Relaxed structures: P-3m1 Ge2Sb2Te5(0001) on Fd-3m Si(100)

7 cells of Ge2Sb2Te5(0001) on 8 of Si(100), with [1-100] along [011]; the film is strained by +4.5% and +3.4% in the plane and −3.8% along its normal. The learned potential PET-MAD placed the film on the substrate, for up to three pairs of terminations. DFT then relaxed up to 6 Å on each side of the interface, with the rest of the substrate held and the rest of the film rigid, and the same atoms of each slab alone.

The interface (28 Ge, 16 H, 28 Sb, 136 Si and 70 Te atoms), relaxed in r2SCAN+rVV10:
278
Lattice="-7.6806 0 0 -3.8403 -15.3612 0 0 0 69.12" pbc="T T F"
H -9.598 -13.702 6.565
H -5.758 -13.702 6.565
H -9.598 -9.861 6.565
H -5.758 -9.861 6.565
H -5.758 -6.021 6.565
H -1.918 -6.021 6.565
H -5.758 -2.181 6.565
H -1.918 -2.181 6.565
H -9.606 -11.671 7.715
H -5.766 -11.671 7.715
H -9.606 -7.83 7.715
H -5.766 -7.83 7.715
H -5.766 -3.99 7.715
H -1.926 -3.99 7.715
H -5.766 -0.15 7.715
H -1.926 -0.15 7.715
Si -9.601 -13.138 7.939
Si -5.761 -13.138 7.939
Si -9.601 -9.298 7.939
Si -5.761 -9.298 7.939
Si -5.761 -5.457 7.939
Si -1.92 -5.457 7.939
Si -5.761 -1.617 7.939
Si -1.92 -1.617 7.939
Si -7.682 -13.466 9.23
Si -3.842 -13.466 9.23
Si -7.682 -9.625 9.23
Si -3.842 -9.625 9.23
Si -7.682 -5.785 9.23
Si -3.842 -5.785 9.23
Si -7.682 -1.945 9.23
Si -3.842 -1.945 9.23
Si -7.68 -11.543 10.587
Si -3.84 -11.543 10.587
Si -7.68 -7.703 10.587
Si -3.84 -7.703 10.587
Si -7.68 -3.863 10.587
Si -3.84 -3.863 10.587
Si -7.68 -0.022 10.587
Si -3.84 -0.022 10.587
Si -9.601 -15.359 11.943
Si -5.761 -15.359 11.943
Si -9.601 -11.519 11.943
Si -5.761 -11.519 11.943
Si -5.761 -7.679 11.943
Si -1.921 -7.679 11.943
Si -5.761 -3.838 11.943
Si -1.921 -3.838 11.943
Si -9.601 -13.441 13.297
Si -5.76 -13.441 13.297
Si -9.601 -9.601 13.297
Si -5.76 -9.601 13.297
Si -5.76 -5.76 13.297
Si -1.92 -5.76 13.297
Si -5.76 -1.92 13.297
Si -1.92 -1.92 13.297
Si -7.681 -13.441 14.655
Si -3.84 -13.441 14.655
Si -7.681 -9.601 14.655
Si -3.84 -9.601 14.655
Si -7.681 -5.76 14.655
Si -3.84 -5.76 14.655
Si -7.681 -1.92 14.655
Si -3.84 -1.92 14.655
Si -7.681 -11.521 16.013
Si -3.84 -11.521 16.013
Si -7.681 -7.681 16.013
Si -3.84 -7.681 16.013
Si -7.681 -3.84 16.013
Si -3.84 -3.84 16.013
Si -3.84 0 16.013
Si 0 0 16.013
Si -9.601 -11.521 17.371
Si -5.76 -11.521 17.371
Si -5.76 -7.681 17.371
Si -1.92 -7.681 17.371
Si -5.76 -3.84 17.371
Si -1.92 -3.84 17.371
Si -5.76 0 17.371
Si -1.92 0 17.371
Si -9.601 -13.441 18.729
Si -5.76 -13.441 18.729
Si -9.601 -9.601 18.729
Si -5.76 -9.601 18.729
Si -5.76 -5.76 18.729
Si -1.92 -5.76 18.729
Si -5.76 -1.92 18.729
Si -1.92 -1.92 18.729
Si -7.681 -13.441 20.086
Si -3.84 -13.441 20.086
Si -7.681 -9.601 20.086
Si -3.84 -9.601 20.086
Si -7.681 -5.76 20.086
Si -3.84 -5.76 20.086
Si -7.681 -1.92 20.086
Si -3.84 -1.92 20.086
Si -7.681 -11.521 21.444
Si -3.84 -11.521 21.444
Si -7.681 -7.681 21.444
Si -3.84 -7.681 21.444
Si -7.681 -3.84 21.444
Si -3.84 -3.84 21.444
Si -3.84 0 21.444
Si 0 0 21.444
Si -9.601 -11.521 22.802
Si -5.76 -11.521 22.802
Si -5.76 -7.681 22.802
Si -1.92 -7.681 22.802
Si -5.76 -3.84 22.802
Si -1.92 -3.84 22.802
Si -5.76 0 22.802
Si -1.92 0 22.802
Si -9.601 -13.441 24.16
Si -5.76 -13.441 24.16
Si -9.601 -9.601 24.16
Si -5.76 -9.601 24.16
Si -5.76 -5.76 24.16
Si -1.92 -5.76 24.16
Si -5.76 -1.92 24.16
Si -1.92 -1.92 24.16
Si -3.844 -13.414 25.48
Si -3.845 -9.586 25.503
Si -7.687 -5.847 25.504
Si -3.831 -5.7 25.504
Si -7.683 -1.956 25.486
Si -3.833 -1.861 25.542
Si -7.676 -13.42 25.6
Si -7.676 -9.667 25.564
Si -11.513 -15.359 26.765
Si -3.818 -7.626 26.807
Si -7.691 -3.921 26.797
Si -3.878 -11.508 26.861
Si -7.677 -7.755 26.914
Si -3.821 -3.779 26.883
Si -7.669 -15.34 26.989
Si -7.665 -11.526 27.071
Si -9.685 -15.352 28.239
Si -5.649 -15.334 28.248
Si -5.696 -7.715 28.191
Si -1.954 -7.732 28.243
Si -1.882 -3.855 28.231
Si -5.788 -3.844 28.157
Si -9.712 -11.509 28.312
Si -5.665 -11.528 28.437
Si -6.47 -1.969 29.363
Si -1.19 -1.93 29.385
Si -10.294 -13.458 29.515
Si -5.762 -5.764 29.472
Si -1.903 -5.791 29.544
Si -5.032 -13.517 29.646
Si -2.601 -9.578 29.575
Si -5.086 -9.515 29.596
Te -3.852 -5.873 31.194
Te -7.658 -5.707 31.204
Te -5.225 -1.85 31.53
Te -9.07 -13.393 31.729
Te -1.574 -1.662 31.84
Te -9.005 -9.468 31.852
Sb -6.09 -8.917 31.949
Sb -5.645 -13.984 32.169
Te -4.549 -11.244 32.386
Sb -10.833 -15.149 33.188
Sb -5.636 -3.906 33.48
Sb -2.001 -6.843 34.036
Sb -2.889 -3.097 34.19
Sb -9.893 -11.421 34.352
Te -7.427 -7.385 35.639
Te -7.182 -2.794 35.643
Te -3.477 -13.724 35.834
Te -7.333 -11.774 35.79
Te -3.501 -0.755 35.75
Te -3.5 -9.451 35.92
Te -3.418 -5.237 36.002
Ge -8.695 -13.656 37.409
Ge -4.854 -11.462 37.409
Ge -8.695 -9.268 37.409
Ge -4.854 -7.073 37.409
Ge -8.695 -4.878 37.409
Ge -4.854 -2.684 37.409
Ge -1.014 -0.49 37.409
Te -6.031 -13.895 39.095
Te -9.871 -11.7 39.095
Te -6.031 -9.506 39.095
Te -2.19 -7.311 39.095
Te -6.031 -5.117 39.095
Te -2.19 -2.922 39.095
Te -6.031 -0.728 39.095
Ge -3.568 -13.666 40.774
Ge -7.408 -11.472 40.774
Ge -3.568 -9.277 40.774
Ge -7.408 -7.083 40.774
Ge -3.568 -4.889 40.774
Ge -7.408 -2.694 40.774
Ge -3.568 -0.5 40.774
Te -8.602 -13.877 42.407
Te -4.762 -11.682 42.407
Te -8.602 -9.488 42.407
Te -4.761 -7.293 42.407
Te -8.602 -5.099 42.407
Te -4.761 -2.905 42.407
Te -0.921 -0.71 42.407
Sb -6.092 -13.742 44.348
Sb -9.932 -11.547 44.348
Sb -6.092 -9.353 44.348
Sb -2.252 -7.158 44.348
Sb -6.092 -4.964 44.348
Sb -2.252 -2.769 44.348
Sb -6.092 -0.575 44.348
Te -3.492 -13.846 45.974
Te -7.332 -11.652 45.974
Te -3.492 -9.457 45.974
Te -7.332 -7.263 45.974
Te -3.492 -5.068 45.974
Te -7.332 -2.874 45.974
Te -3.492 -0.679 45.974
Te -8.595 -13.834 48.879
Te -4.755 -11.639 48.879
Te -8.595 -9.445 48.879
Te -4.755 -7.25 48.879
Te -8.595 -5.056 48.879
Te -4.754 -2.861 48.879
Te -0.914 -0.667 48.879
Sb -6.095 -13.712 50.504
Sb -9.935 -11.518 50.504
Sb -6.095 -9.323 50.504
Sb -2.255 -7.129 50.504
Sb -6.095 -4.934 50.504
Sb -2.255 -2.74 50.504
Sb -6.095 -0.545 50.504
Te -3.475 -13.871 52.458
Te -7.316 -11.677 52.458
Te -3.475 -9.482 52.458
Te -7.316 -7.288 52.458
Te -3.475 -5.093 52.458
Te -7.316 -2.899 52.458
Te -3.475 -0.704 52.458
Ge -8.695 -13.656 54.074
Ge -4.854 -11.462 54.074
Ge -8.695 -9.268 54.074
Ge -4.854 -7.073 54.074
Ge -8.695 -4.878 54.074
Ge -4.854 -2.684 54.074
Ge -1.014 -0.49 54.074
Te -6.031 -13.895 55.76
Te -9.871 -11.7 55.76
Te -6.031 -9.506 55.76
Te -2.19 -7.311 55.76
Te -6.031 -5.117 55.76
Te -2.19 -2.922 55.76
Te -6.031 -0.728 55.76
Ge -3.568 -13.666 57.439
Ge -7.408 -11.472 57.439
Ge -3.568 -9.277 57.439
Ge -7.408 -7.083 57.439
Ge -3.568 -4.889 57.439
Ge -7.408 -2.694 57.439
Ge -3.568 -0.5 57.439
Te -8.591 -13.895 59.107
Te -4.751 -11.7 59.107
Te -8.591 -9.506 59.107
Te -4.751 -7.311 59.107
Te -8.591 -5.117 59.107
Te -4.751 -2.922 59.107
Te -0.91 -0.728 59.107
Sb -6.097 -13.771 61.053
Sb -9.937 -11.576 61.053
Sb -6.097 -9.382 61.053
Sb -2.256 -7.187 61.053
Sb -6.097 -4.993 61.053
Sb -2.256 -2.798 61.053
Sb -6.097 -0.604 61.053
Te -3.487 -13.893 62.681
Te -7.327 -11.698 62.681
Te -3.487 -9.504 62.681
Te -7.327 -7.309 62.681
Te -3.487 -5.115 62.681
Te -7.327 -2.921 62.681
Te -3.487 -0.726 62.681

The strained slab of P-3m1 Ge2Sb2Te5(0001) alone (28 Ge, 28 Sb and 70 Te atoms), relaxed in r2SCAN+rVV10:
126
Lattice="-7.6806 0 0 -3.8403 -15.3612 0 0 0 44.8" pbc="T T F"
Te -8.519 -13.942 7.157
Te -4.679 -11.748 7.157
Te -8.519 -9.554 7.157
Te -4.678 -7.36 7.156
Te -8.519 -5.165 7.157
Te -4.679 -2.971 7.156
Te -0.838 -0.776 7.158
Sb -6.035 -13.779 8.79
Sb -9.876 -11.585 8.79
Sb -6.035 -9.39 8.79
Sb -2.195 -7.196 8.79
Sb -6.035 -5.002 8.79
Sb -2.195 -2.808 8.79
Sb -6.035 -0.613 8.79
Te -11.086 -13.95 10.75
Te -7.246 -11.756 10.751
Te -3.406 -9.561 10.751
Te -7.246 -7.366 10.751
Te -3.406 -5.172 10.751
Te -7.246 -2.978 10.75
Te -3.406 -0.783 10.75
Ge -8.641 -13.699 12.382
Ge -4.801 -11.504 12.382
Ge -8.641 -9.31 12.382
Ge -4.801 -7.115 12.382
Ge -8.641 -4.921 12.382
Ge -4.801 -2.727 12.382
Ge -0.961 -0.532 12.382
Te -5.977 -13.937 14.067
Te -9.817 -11.742 14.067
Te -5.977 -9.548 14.067
Te -2.137 -7.354 14.067
Te -5.977 -5.159 14.067
Te -2.137 -2.965 14.067
Te -5.977 -0.77 14.067
Ge -3.514 -13.709 15.746
Ge -7.354 -11.514 15.746
Ge -3.514 -9.32 15.746
Ge -7.354 -7.125 15.746
Ge -3.514 -4.931 15.746
Ge -7.354 -2.737 15.746
Ge -3.514 -0.542 15.746
Te -8.548 -13.919 17.379
Te -4.708 -11.725 17.379
Te -8.548 -9.53 17.379
Te -4.708 -7.336 17.379
Te -8.548 -5.141 17.379
Te -4.708 -2.947 17.379
Te -0.868 -0.753 17.379
Sb -6.039 -13.784 19.321
Sb -9.879 -11.59 19.321
Sb -6.039 -9.395 19.321
Sb -2.198 -7.201 19.321
Sb -6.039 -5.006 19.321
Sb -2.198 -2.812 19.321
Sb -6.039 -0.617 19.321
Te -11.119 -13.889 20.946
Te -7.279 -11.694 20.946
Te -3.438 -9.5 20.946
Te -7.279 -7.305 20.946
Te -3.438 -5.111 20.946
Te -7.279 -2.916 20.946
Te -3.438 -0.722 20.946
Te -8.541 -13.876 23.852
Te -4.701 -11.682 23.852
Te -8.541 -9.487 23.852
Te -4.701 -7.293 23.852
Te -8.541 -5.098 23.852
Te -4.701 -2.904 23.852
Te -0.861 -0.709 23.852
Sb -6.042 -13.755 25.477
Sb -9.882 -11.56 25.477
Sb -6.042 -9.366 25.477
Sb -2.201 -7.171 25.477
Sb -6.042 -4.977 25.477
Sb -2.201 -2.782 25.477
Sb -6.042 -0.588 25.477
Te -11.102 -13.914 27.431
Te -7.262 -11.719 27.431
Te -3.422 -9.525 27.431
Te -7.262 -7.33 27.431
Te -3.422 -5.136 27.431
Te -7.262 -2.941 27.431
Te -3.422 -0.747 27.431
Ge -8.641 -13.699 29.047
Ge -4.801 -11.504 29.047
Ge -8.641 -9.31 29.047
Ge -4.801 -7.115 29.047
Ge -8.641 -4.921 29.047
Ge -4.801 -2.727 29.047
Ge -0.961 -0.532 29.047
Te -5.977 -13.937 30.733
Te -9.817 -11.742 30.733
Te -5.977 -9.548 30.733
Te -2.137 -7.354 30.733
Te -5.977 -5.159 30.733
Te -2.137 -2.965 30.733
Te -5.977 -0.77 30.733
Ge -3.514 -13.709 32.412
Ge -7.354 -11.514 32.412
Ge -3.514 -9.32 32.412
Ge -7.354 -7.125 32.412
Ge -3.514 -4.931 32.412
Ge -7.354 -2.737 32.412
Ge -3.514 -0.542 32.412
Te -8.537 -13.937 34.08
Te -4.697 -11.743 34.08
Te -8.537 -9.548 34.08
Te -4.697 -7.354 34.08
Te -8.537 -5.159 34.08
Te -4.697 -2.965 34.08
Te -0.857 -0.77 34.08
Sb -6.043 -13.813 36.025
Sb -9.883 -11.619 36.025
Sb -6.043 -9.424 36.025
Sb -2.203 -7.23 36.025
Sb -6.043 -5.035 36.025
Sb -2.203 -2.841 36.025
Sb -6.043 -0.646 36.025
Te -11.114 -13.935 37.653
Te -7.274 -11.741 37.653
Te -3.433 -9.546 37.653
Te -7.274 -7.352 37.653
Te -3.433 -5.157 37.653
Te -7.274 -2.963 37.653
Te -3.433 -0.768 37.653
